Relaxed structures: I4/mcm AgAuF4(100) on Fd-3m Si(100)

1 cell of AgAuF4(100) on 4 of Si(100), with [010] along [001]; the film is strained by +0.5% and −3.4% in the plane and +2.6% along its normal. The learned potential PET-MAD placed the film on the substrate, for up to three pairs of terminations. DFT then relaxed up to 6 Å on each side of the interface, with the rest of the substrate held and the rest of the film rigid, and the same atoms of each slab alone.

The interface (16 Ag, 16 Au, 64 F, 8 H and 68 Si atoms), relaxed in r2SCAN+rVV10:
172
Lattice="3.8403 3.8403 0 -7.6806 7.6806 0 0 0 60.48" pbc="T T F"
H -1.918 5.5 6.811
H 1.923 5.5 6.811
H -5.758 9.34 6.811
H -1.918 9.34 6.811
H -1.926 3.691 7.961
H 1.915 3.691 7.961
H -5.766 7.531 7.961
H -1.926 7.531 7.961
Si -1.921 2.223 8.185
Si 1.92 2.223 8.185
Si -5.761 6.063 8.185
Si -1.921 6.063 8.185
Si -0.001 1.896 9.476
Si -3.842 5.736 9.476
Si -0.001 5.736 9.476
Si -3.842 9.576 9.476
Si 0 3.818 10.832
Si -3.84 7.658 10.832
Si 0 7.658 10.832
Si -3.84 11.498 10.832
Si -1.921 3.842 12.188
Si 1.92 3.842 12.188
Si -5.761 7.683 12.188
Si -1.921 7.683 12.188
Si -1.92 1.92 13.543
Si 1.92 1.92 13.543
Si -5.76 5.76 13.543
Si -1.92 5.76 13.543
Si 0 1.92 14.901
Si -3.84 5.76 14.901
Si 0 5.76 14.901
Si -3.84 9.601 14.901
Si 0 0 16.258
Si -3.84 3.84 16.258
Si 0 3.84 16.258
Si -3.84 7.681 16.258
Si -1.92 3.84 17.616
Si 1.92 3.84 17.616
Si -5.76 7.681 17.616
Si -1.92 7.681 17.616
Si -1.92 1.92 18.974
Si 1.92 1.92 18.974
Si -5.76 5.76 18.974
Si -1.92 5.76 18.974
Si 0 1.92 20.332
Si -3.84 5.76 20.332
Si 0 5.76 20.332
Si -3.84 9.601 20.332
Si 0 0 21.689
Si -3.84 3.84 21.689
Si 0 3.84 21.689
Si -3.84 7.681 21.689
Si -1.92 3.84 23.047
Si 1.92 3.84 23.047
Si -5.76 7.681 23.047
Si -1.92 7.681 23.047
Si -1.92 1.92 24.405
Si 1.92 1.92 24.405
Si -5.76 5.76 24.405
Si -1.92 5.76 24.405
Si -0.002 1.88 25.73
Si -3.839 5.811 25.767
Si -0.005 5.786 25.779
Si -3.836 9.591 25.784
Si -0.045 3.791 27.05
Si 3.824 3.835 27.134
Si -3.831 3.913 27.13
Si -3.857 7.701 27.199
Si 1.846 3.82 28.392
Si -1.892 3.853 28.508
Si -5.819 7.748 28.544
Si -1.89 7.688 28.537
Si 1.256 5.72 29.603
Si -1.151 5.772 29.684
Si -5.435 5.811 29.817
Si 1.884 2.016 29.896
F -3.833 5.749 30.085
F -4.157 9.689 30.167
F 1.693 5.575 31.162
F -1.464 5.824 31.276
F -5.874 5.894 31.351
Au 0.622 2.222 31.72
Ag -2.964 3.784 32.396
F -3.468 7.918 32.609
Ag -4.429 10.206 32.692
F -0.897 3.342 33.02
F -0.006 0.813 33.443
Au -3.872 6.221 33.496
F 0.28 5.688 33.778
F 1.627 3.212 34.284
F -0.635 8.281 34.352
F -2.71 10.151 34.365
Ag -1.698 4.788 34.819
Au 1.587 4.996 35.062
Ag -6.251 8.631 35.144
Au -2.393 8.48 35.311
F -2.454 2.865 35.975
F -2.023 6.782 36.23
F -4.124 8.78 36.18
F 2.953 4.416 36.326
F 1.173 2.504 37.012
F -5.858 6.956 37.008
F -0.678 4.466 37.062
F -4.008 4.996 37.064
Au -0.425 2.811 38.077
Au -4.262 6.65 38.077
Ag -0.422 6.652 38.073
Ag -4.262 10.493 38.079
F -0.171 1.157 39.09
F -2.022 3.119 39.143
F -2.667 6.346 39.147
F -4.514 8.309 39.087
F 1.752 3.076 39.949
F -0.097 5.036 39.893
F -0.747 8.265 39.897
F -2.598 10.227 39.947
Ag -2.342 4.733 40.964
Au 1.498 4.73 40.962
Ag -6.182 8.572 40.958
Au -2.345 8.571 40.962
F 3.093 4.426 42.032
F 1.246 6.388 41.972
F -2.091 6.917 41.976
F -3.942 8.879 42.028
F 1.173 2.504 42.782
F -0.678 4.466 42.832
F -4.008 4.996 42.834
F -5.858 6.956 42.778
Au -0.425 2.811 43.847
Au -4.262 6.65 43.847
Ag -0.422 6.652 43.843
Ag -4.262 10.493 43.849
F -0.171 1.157 44.861
F -2.022 3.119 44.913
F -2.667 6.346 44.917
F -4.514 8.309 44.857
F 1.752 3.076 45.719
F -0.097 5.036 45.663
F -0.747 8.265 45.667
F -2.598 10.227 45.717
Ag -2.342 4.733 46.734
Au 1.498 4.73 46.732
Ag -6.182 8.572 46.728
Au -2.345 8.571 46.732
F 1.246 6.388 47.742
F -2.091 6.917 47.746
F 3.093 4.426 47.802
F -3.942 8.879 47.798
F 1.243 2.495 48.648
F -0.7 4.479 48.638
F -3.986 4.987 48.642
F -5.927 6.969 48.644
Au -0.392 2.841 49.649
Au -4.295 6.626 49.65
Ag -0.424 6.652 49.697
Ag -4.264 10.495 49.715
F -2.036 3.175 50.643
F -2.653 6.298 50.647
F -0.086 1.203 50.66
F -4.606 8.265 50.656
F 1.831 3.144 51.686
F -0.09 5.087 51.677
F -0.763 8.222 51.676
F -2.69 10.156 51.675
Ag -2.347 4.735 52.546
Au 1.595 4.836 52.633
Au -2.446 8.472 52.634
Ag -6.187 8.567 52.551
F -0.577 0.729 53.571
F -2.499 2.671 53.563
F -2.179 6.803 53.572
F -4.114 8.751 53.57

The strained slab of I4/mcm AgAuF4(100) alone (16 Ag, 16 Au and 64 F atoms), relaxed in r2SCAN+rVV10:
96
Lattice="3.8403 3.8403 0 -7.6806 7.6806 0 0 0 35.84" pbc="T T F"
F 1.324 2.712 6.805
F -0.601 4.639 6.808
F -4.168 4.895 6.808
F -6.092 6.824 6.804
Au -0.354 2.96 7.733
Au -4.415 6.574 7.734
Ag -0.466 6.687 7.841
Ag -4.304 10.527 7.836
F -0.113 1.265 8.675
F -2.045 3.202 8.682
F -2.727 6.33 8.685
F -4.657 8.268 8.677
F 1.794 3.151 9.694
F -0.158 5.122 9.703
F -0.772 8.252 9.704
F -2.724 10.223 9.693
Ag -2.385 4.767 10.647
Ag -6.226 8.608 10.632
Au 1.485 4.793 10.7
Au -2.416 8.582 10.7
F 3.122 4.45 11.701
F 1.176 6.44 11.698
F -2.108 6.936 11.701
F -4.052 8.927 11.7
F 1.13 2.542 12.529
F -5.901 6.993 12.525
F -0.721 4.504 12.579
F -4.052 5.034 12.582
Au -0.468 2.848 13.594
Au -4.306 6.687 13.594
Ag -0.466 6.689 13.59
Ag -4.306 10.531 13.597
F -0.214 1.194 14.608
F -4.558 8.346 14.604
F -2.065 3.156 14.66
F -2.711 6.383 14.664
F -0.141 5.073 15.41
F -0.79 8.302 15.414
F 1.709 3.113 15.466
F -2.641 10.264 15.464
Ag -2.386 4.77 16.482
Au 1.455 4.767 16.479
Ag -6.226 8.609 16.475
Au -2.388 8.608 16.479
F 3.05 4.463 17.549
F 1.203 6.426 17.489
F -2.134 6.954 17.493
F -3.985 8.917 17.545
F 1.13 2.542 18.299
F -0.721 4.504 18.349
F -5.901 6.993 18.295
F -4.052 5.034 18.352
Au -0.468 2.848 19.364
Au -4.306 6.687 19.364
Ag -0.466 6.689 19.36
Ag -4.306 10.531 19.367
F -0.214 1.194 20.378
F -2.065 3.156 20.43
F -2.711 6.383 20.434
F -4.558 8.346 20.374
F 1.709 3.113 21.237
F -0.141 5.073 21.18
F -0.79 8.302 21.184
F -2.641 10.264 21.234
Au 1.455 4.767 22.249
Ag -6.226 8.609 22.245
Au -2.388 8.608 22.249
Ag -2.386 4.77 22.252
F 3.05 4.463 23.319
F 1.203 6.426 23.259
F -2.134 6.954 23.263
F -3.985 8.917 23.315
F 1.199 2.533 24.165
F -0.744 4.516 24.155
F -4.03 5.025 24.159
F -5.97 7.007 24.161
Au -0.435 2.878 25.166
Au -4.338 6.663 25.167
Ag -0.467 6.689 25.214
Ag -4.308 10.532 25.232
F -0.13 1.24 26.177
F -2.08 3.212 26.16
F -2.696 6.335 26.164
F -4.65 8.302 26.173
F 1.788 3.182 27.203
F -0.133 5.124 27.194
F -0.807 8.26 27.194
F -2.733 10.194 27.192
Ag -2.391 4.772 28.063
Au 1.551 4.873 28.15
Ag -6.23 8.605 28.068
Au -2.489 8.509 28.151
F -0.621 0.766 29.088
F -2.542 2.708 29.081
F -2.222 6.84 29.089
F -4.157 8.788 29.087
